Relaxed crystal structures

AlHSiO4 (P2/m), relaxed in r2SCAN:
{"group": "P2/m", "cell": {"a": 4.496, "b": 2.716, "c": 4.154, "beta": 91.64}, "sites": [["Si", "1a", 0, 0, 0], ["Al", "1h", 0.5, 0.5, 0.5], ["H", "1d", 0.5, 0, 0], ["O", "2m", 0.3417, 0, 0.7591], ["O", "2n", 0.1566, 0.5, 0.2238]]}

H8Si12C4O23F2 (P1), relaxed in r2SCAN:
{"group": "P1", "cell": {"a": 11.278, "b": 12.118, "c": 5.118, "alpha": 102.51, "beta": 89.75, "gamma": 115.56}, "sites": [["Si", "1a", 0.8558, 0.9797, 0.035], ["Si", "1a", 0.1508, 0.009, 0.0301], ["Si", "1a", 0.7608, 0.8208, 0.4544], ["Si", "1a", 0.2448, 0.1674, 0.6068], ["Si", "1a", 0.0929, 0.726, 0.9021], ["Si", "1a", 0.9156, 0.2647, 0.1785], ["Si", "1a", 0.9185, 0.6583, 0.3669], ["Si", "1a", 0.0895, 0.333, 0.7044], ["Si", "1a", 0.7056, 0.3749, 0.2385], ["Si", "1a", 0.3017, 0.6144, 0.869], ["Si", "1a", 0.5454, 0.3609, 0.7257], ["Si", "1a", 0.4605, 0.6265, 0.3657], ["O", "1a", 0.0024, -0.009, 0.0609], ["O", "1a", 0.1533, 0.8762, 0.0135], ["O", "1a", 0.8618, 0.1162, 0.156], ["O", "1a", 0.8696, 0.767, 0.4463], ["O", "1a", 0.1386, 0.2243, 0.6507], ["O", "1a", 0.7953, 0.5239, 0.351], ["O", "1a", 0.2134, 0.4655, 0.8331], ["O", "1a", 0.2099, 0.6861, 0.9301], ["O", "1a", 0.7946, 0.3006, 0.2299], ["O", "1a", 0.6157, 0.7089, 0.4507], ["O", "1a", 0.391, 0.274, 0.727], ["O", "1a", 0.7643, 0.8799, 0.1998], ["O", "1a", 0.2445, 0.1126, 0.2901], ["O", "1a", 0.7958, 0.9307, 0.7247], ["O", "1a", 0.2015, 0.055, 0.7605], ["O", "1a", 0.9758, 0.657, 0.0774], ["O", "1a", 0.03, 0.3417, 0.4271], ["O", "1a", 0.0336, 0.6841, 0.5911], ["O", "1a", 0.9757, 0.3015, 0.9064], ["O", "1a", 0.5912, 0.3281, 0.434], ["O", "1a", 0.4149, 0.6629, 0.1137], ["O", "1a", 0.635, 0.3441, 0.9418], ["O", "1a", 0.3735, 0.645, 0.6042], ["F", "1a", 0.5695, 0.5034, 0.7992], ["F", "1a", 0.4319, 0.4828, 0.2884], ["C", "1a", 0.5332, -0.0186, 0.0444], ["C", "1a", 0.5381, -0.0117, 0.5482], ["C", "1a", 0.464, 0.9889, 0.3002], ["C", "1a", 0.4642, 0.9897, 0.7987], ["H", "1a", 0.633, 0.0581, 0.0833], ["H", "1a", 0.6364, 0.0687, 0.5882], ["H", "1a", 0.5444, 0.894, -0.0013], ["H", "1a", 0.5551, 0.9042, 0.5059], ["H", "1a", 0.3651, 0.9104, 0.2685], ["H", "1a", 0.3649, 0.9116, 0.7515], ["H", "1a", 0.4499, 0.0746, 0.339], ["H", "1a", 0.4505, 0.0758, 0.8479]]}

H8Si9C4O15F6 (P1), relaxed in r2SCAN:
{"group": "P1", "cell": {"a": 11.794, "b": 9.984, "c": 5.071, "alpha": 104.54, "beta": 102.14, "gamma": 76.16}, "sites": [["Si", "1a", 0.1835, 0.1437, 0.209], ["Si", "1a", 0.8811, 0.8533, 0.4186], ["Si", "1a", 0.2883, 0.9817, 0.6808], ["Si", "1a", 0.776, 0.0149, 0.9485], ["Si", "1a", 0.9173, 0.2533, 0.1397], ["Si", "1a", 0.1476, 0.7423, 0.4894], ["Si", "1a", 0.916, 0.4383, 0.7282], ["Si", "1a", 0.1557, 0.5547, 0.899], ["Si", "1a", 0.5292, 0.0048, 1.0419], ["O", "1a", 0.0446, 0.1497, 0.1947], ["O", "1a", 1.0207, 0.8465, 0.5239], ["O", "1a", 0.8162, 0.1627, 0.0938], ["O", "1a", 0.2491, 0.8324, 0.63], ["O", "1a", 0.4285, 0.9601, 0.7918], ["O", "1a", 0.6351, 0.0377, 0.9329], ["O", "1a", 1.0396, 0.4888, 0.8486], ["O", "1a", 0.2609, 0.0346, 0.3942], ["O", "1a", 0.8072, 0.9647, 0.6396], ["O", "1a", 0.2172, 0.0985, 0.9038], ["O", "1a", 0.8434, 0.8958, 0.1228], ["O", "1a", 0.901, 0.3831, 0.3997], ["O", "1a", 0.1638, 0.6126, 0.637], ["O", "1a", 0.9084, 0.3137, 0.8684], ["O", "1a", 0.1552, 0.6819, 0.1665], ["F", "1a", 0.2077, 0.2968, 0.3439], ["F", "1a", 0.8565, 0.7012, 0.387], ["F", "1a", 0.8127, 0.5672, 0.7971], ["F", "1a", 0.267, 0.4353, 0.9464], ["F", "1a", 0.4733, 0.1383, 0.2485], ["F", "1a", 0.5791, 0.8844, 0.2092], ["C", "1a", 0.5315, 0.5573, 0.3138], ["C", "1a", 0.5303, 0.5571, 0.8131], ["C", "1a", 0.5471, 0.4689, 0.5277], ["C", "1a", 0.5517, 0.4691, 1.0301], ["H", "1a", 0.5921, 0.6315, 0.3834], ["H", "1a", 0.5899, 0.6323, 0.8763], ["H", "1a", 0.4419, 0.6221, 0.2984], ["H", "1a", 0.4402, 0.6204, 0.8038], ["H", "1a", 0.4847, 0.3969, 0.4603], ["H", "1a", 0.4943, 0.3914, 0.9648], ["H", "1a", 0.6357, 0.4016, 0.5384], ["H", "1a", 0.6428, 0.4086, 1.0439]]}

H8Si9C4O15F6 (P1), relaxed in r2SCAN:
{"group": "P1", "cell": {"a": 8.536, "b": 5.059, "c": 13.505, "alpha": 83.13, "beta": 104.89, "gamma": 89.99}, "sites": [["Si", "1a", 0.1367, 0.267, 0.0915], ["Si", "1a", 0.5849, 0.8715, 0.0602], ["Si", "1a", 0.9528, 0.7549, 0.1328], ["Si", "1a", 0.5016, 0.3357, 0.1707], ["Si", "1a", 0.6118, 0.1793, 0.4071], ["Si", "1a", 0.062, 0.7739, 0.3675], ["Si", "1a", 0.4261, 0.6649, 0.4468], ["Si", "1a", 0.9822, 0.2383, 0.4799], ["Si", "1a", 0.2126, 0.0314, 0.7005], ["O", "1a", 0.0738, -0.0322, 0.0966], ["O", "1a", 0.5173, 0.646, 0.1319], ["O", "1a", 0.315, 0.275, 0.1688], ["O", "1a", 0.0117, 0.4599, 0.1217], ["O", "1a", 0.5662, 0.1575, 0.0973], ["O", "1a", 0.7703, 0.8111, 0.0623], ["O", "1a", 0.9516, 0.7721, 0.2512], ["O", "1a", 0.6099, 0.2707, 0.288], ["O", "1a", 0.5526, 0.8773, 0.4193], ["O", "1a", 0.0054, 0.5484, 0.4444], ["O", "1a", 0.7946, 0.1911, 0.4765], ["O", "1a", 0.4911, 0.3691, 0.4438], ["O", "1a", 0.0415, 0.0615, 0.4035], ["O", "1a", 0.2493, 0.7217, 0.3675], ["O", "1a", 0.0894, 0.1601, 0.5962], ["F", "1a", 0.4058, 0.6877, 0.5583], ["F", "1a", 0.4808, 0.8776, 0.9455], ["F", "1a", 0.1505, 0.3613, 0.9789], ["F", "1a", 0.2072, 0.7198, 0.7094], ["F", "1a", 0.3893, 1.1167, 0.7022], ["F", "1a", 0.1661, 1.1236, 0.7958], ["C", "1a", 0.7801, 0.1283, 0.8004], ["C", "1a", 0.7756, 0.6283, 0.7998], ["C", "1a", 0.7737, 0.3985, 0.7369], ["C", "1a", 0.771, 0.8985, 0.7367], ["H", "1a", 0.8921, 0.1068, 0.8627], ["H", "1a", 0.8849, 0.6091, 0.8644], ["H", "1a", 0.8714, -0.093, 0.6997], ["H", "1a", 0.8768, 0.4126, 0.7023], ["H", "1a", 0.6793, 0.1178, 0.8369], ["H", "1a", 0.6719, 0.6162, 0.8339], ["H", "1a", 0.6637, 0.4159, 0.673], ["H", "1a", 0.6596, 0.9214, 0.6739]]}

H8Si9C4O15F6 (P1), relaxed in r2SCAN:
{"group": "P1", "cell": {"a": 8.574, "b": 5.058, "c": 14.181, "alpha": 84.91, "beta": 95.95, "gamma": 89.97}, "sites": [["Si", "1a", 0.114, 0.2962, 0.0884], ["Si", "1a", 0.5727, 0.9036, 0.0633], ["Si", "1a", 0.9231, 0.7868, 0.1297], ["Si", "1a", 0.4585, 0.3782, 0.1634], ["Si", "1a", 0.5076, 0.2392, 0.3821], ["Si", "1a", 0.9725, 0.8294, 0.3476], ["Si", "1a", 0.3174, 0.7282, 0.4248], ["Si", "1a", 0.8585, 0.3063, 0.4472], ["Si", "1a", 0.2478, 0.8215, 0.6363], ["O", "1a", 0.0529, 0.9958, 0.0967], ["O", "1a", 0.4863, 0.6852, 0.1289], ["O", "1a", 0.2728, 0.3197, 0.1587], ["O", "1a", 0.9811, 0.4913, 0.1155], ["O", "1a", 0.5435, 0.1934, 0.0969], ["O", "1a", 0.7571, 0.8439, 0.0676], ["O", "1a", 0.8972, 0.8074, 0.24], ["O", "1a", 0.5336, 0.3205, 0.2723], ["O", "1a", 0.4491, -0.0635, 0.3946], ["O", "1a", 0.894, 0.6132, 0.4183], ["O", "1a", 0.6732, 0.2606, 0.4457], ["O", "1a", 0.3795, 0.4311, 0.4175], ["O", "1a", 0.9368, 0.1224, 0.3774], ["O", "1a", 0.1594, 0.7816, 0.3531], ["O", "1a", 0.2786, 0.7575, 0.5319], ["F", "1a", 0.9356, 0.232, 0.5516], ["F", "1a", 0.5011, 0.8988, 0.9571], ["F", "1a", 0.1529, 0.3722, 0.9836], ["F", "1a", 0.2647, 0.1272, 0.6452], ["F", "1a", 0.3689, 0.6727, 0.7127], ["F", "1a", 0.0787, 0.7351, 0.6566], ["C", "1a", 0.8387, 0.1612, 0.8232], ["C", "1a", 0.8359, 0.6608, 0.8247], ["C", "1a", 0.7708, 0.423, 0.776], ["C", "1a", 0.7698, 0.9228, 0.7766], ["H", "1a", 0.9663, 0.1608, 0.8222], ["H", "1a", 0.9639, 0.6607, 0.8266], ["H", "1a", 0.8179, 0.1433, 0.8986], ["H", "1a", 0.8098, 0.6413, 0.8991], ["H", "1a", 0.643, 0.4212, 0.7753], ["H", "1a", 0.6421, 0.9249, 0.7773], ["H", "1a", 0.7954, 0.4437, 0.7014], ["H", "1a", 0.7924, 0.9394, 0.7016]]}
